Relaxed structures: Fd-3m Si(110) on Fm-3m K2Se(110)

2 cells of Si(110) on 1 of K2Se(110), with [001] along [1-10]; the film is strained by −0.6% and −0.6% in the plane and +0.4% along its normal. The learned potential PET-MAD placed the film on the substrate, for up to three pairs of terminations. DFT then relaxed up to 6 Å on each side of the interface, with the rest of the substrate held and the rest of the film rigid, and the same atoms of each slab alone.

The interface (H4K14Se7Si48), relaxed in r2SCAN+rVV10:
73
Lattice="5.3996 0 0 0 7.6361 0 0 0 53.76" pbc="T T F"
K 2.695 1.771 6.515
K 2.695 5.866 6.511
Se 5.392 7.634 6.653
Se 2.693 3.818 9.109
K 5.395 1.921 9.225
K 5.396 5.715 9.229
Se 0 0 11.876
K 2.7 1.909 11.876
K 2.7 5.727 11.876
K 0 1.909 14.576
Se 2.7 3.818 14.576
K 0 5.727 14.576
Se 0 0 17.276
K 2.7 1.909 17.276
K 2.7 5.727 17.276
K 0.009 1.975 19.939
Se 2.716 3.811 19.925
K 0.01 5.643 19.932
Se 0.177 7.611 22.485
K 2.654 1.99 22.698
K 2.657 5.591 22.737
Si 0.033 3.785 24.431
Si 5.133 7.612 24.783
Si 4.311 2.031 25.415
Si 4.349 5.551 25.445
Si 1.037 3.814 26.683
Si 1.247 7.622 26.674
Si 2.519 1.962 26.864
Si 2.529 5.65 26.863
Si 5.203 3.802 28.714
Si 5.248 7.621 28.661
Si 3.855 1.887 28.773
Si 3.858 5.718 28.777
Si 2.504 1.893 30.673
Si 1.147 3.801 30.673
Si 2.504 5.711 30.673
Si 1.147 7.62 30.673
Si 3.847 1.892 32.602
Si 5.203 3.802 32.602
Si 3.847 5.71 32.602
Si 5.203 7.62 32.602
Si 2.504 1.893 34.531
Si 1.147 3.801 34.531
Si 2.504 5.711 34.531
Si 1.147 7.62 34.531
Si 3.847 1.892 36.46
Si 5.203 3.802 36.46
Si 3.847 5.71 36.46
Si 5.203 7.62 36.46
Si 2.504 1.893 38.389
Si 1.147 3.801 38.389
Si 2.504 5.711 38.389
Si 1.147 7.62 38.389
Si 3.847 1.892 40.318
Si 5.203 3.802 40.317
Si 3.847 5.71 40.318
Si 5.203 7.62 40.317
Si 2.502 1.897 42.24
Si 1.15 3.805 42.24
Si 2.502 5.715 42.24
Si 1.15 7.623 42.24
Si 3.846 1.9 44.162
Si 5.203 3.81 44.162
Si 3.846 5.719 44.162
Si 5.203 7.628 44.162
Si 2.492 1.906 46.074
Si 1.157 3.814 46.074
Si 2.492 5.724 46.074
Si 1.157 7.633 46.074
H 3.371 1.908 47.283
H 0.278 3.815 47.283
H 3.371 5.726 47.283
H 0.278 7.633 47.283

The strained slab of Fd-3m Si(110) alone (H4Si48), relaxed in r2SCAN+rVV10:
52
Lattice="5.3996 0 0 0 7.6361 0 0 0 35.84" pbc="T T F"
Si 3.664 1.885 6.603
Si 3.664 5.703 6.603
Si 4.803 3.795 7.31
Si 4.803 7.613 7.31
Si 2.537 1.884 8.705
Si 2.537 5.702 8.705
Si 1.187 3.793 8.77
Si 1.187 7.611 8.77
Si 3.841 1.883 10.672
Si 5.206 3.792 10.701
Si 3.841 5.702 10.672
Si 5.206 7.61 10.701
Si 2.519 1.882 12.623
Si 1.163 3.791 12.623
Si 2.519 5.7 12.623
Si 1.163 7.609 12.623
Si 3.863 1.882 14.552
Si 5.219 3.791 14.552
Si 3.863 5.7 14.552
Si 5.219 7.609 14.552
Si 2.519 1.882 16.48
Si 1.163 3.791 16.481
Si 2.519 5.7 16.48
Si 1.163 7.609 16.481
Si 3.863 1.882 18.41
Si 5.219 3.791 18.409
Si 3.863 5.7 18.41
Si 5.219 7.609 18.409
Si 2.519 1.882 20.338
Si 1.163 3.791 20.338
Si 2.519 5.7 20.338
Si 1.163 7.609 20.338
Si 3.863 1.882 22.267
Si 5.219 3.791 22.267
Si 3.863 5.7 22.267
Si 5.219 7.609 22.267
Si 2.518 1.886 24.19
Si 1.165 3.794 24.189
Si 2.518 5.704 24.19
Si 1.165 7.613 24.189
Si 3.862 1.89 26.112
Si 5.219 3.799 26.112
Si 3.862 5.708 26.112
Si 5.219 7.617 26.112
Si 2.508 1.895 28.023
Si 1.172 3.804 28.023
Si 2.508 5.713 28.023
Si 1.172 7.622 28.023
H 3.387 1.897 29.233
H 0.293 3.804 29.233
H 3.387 5.715 29.233
H 0.293 7.622 29.233
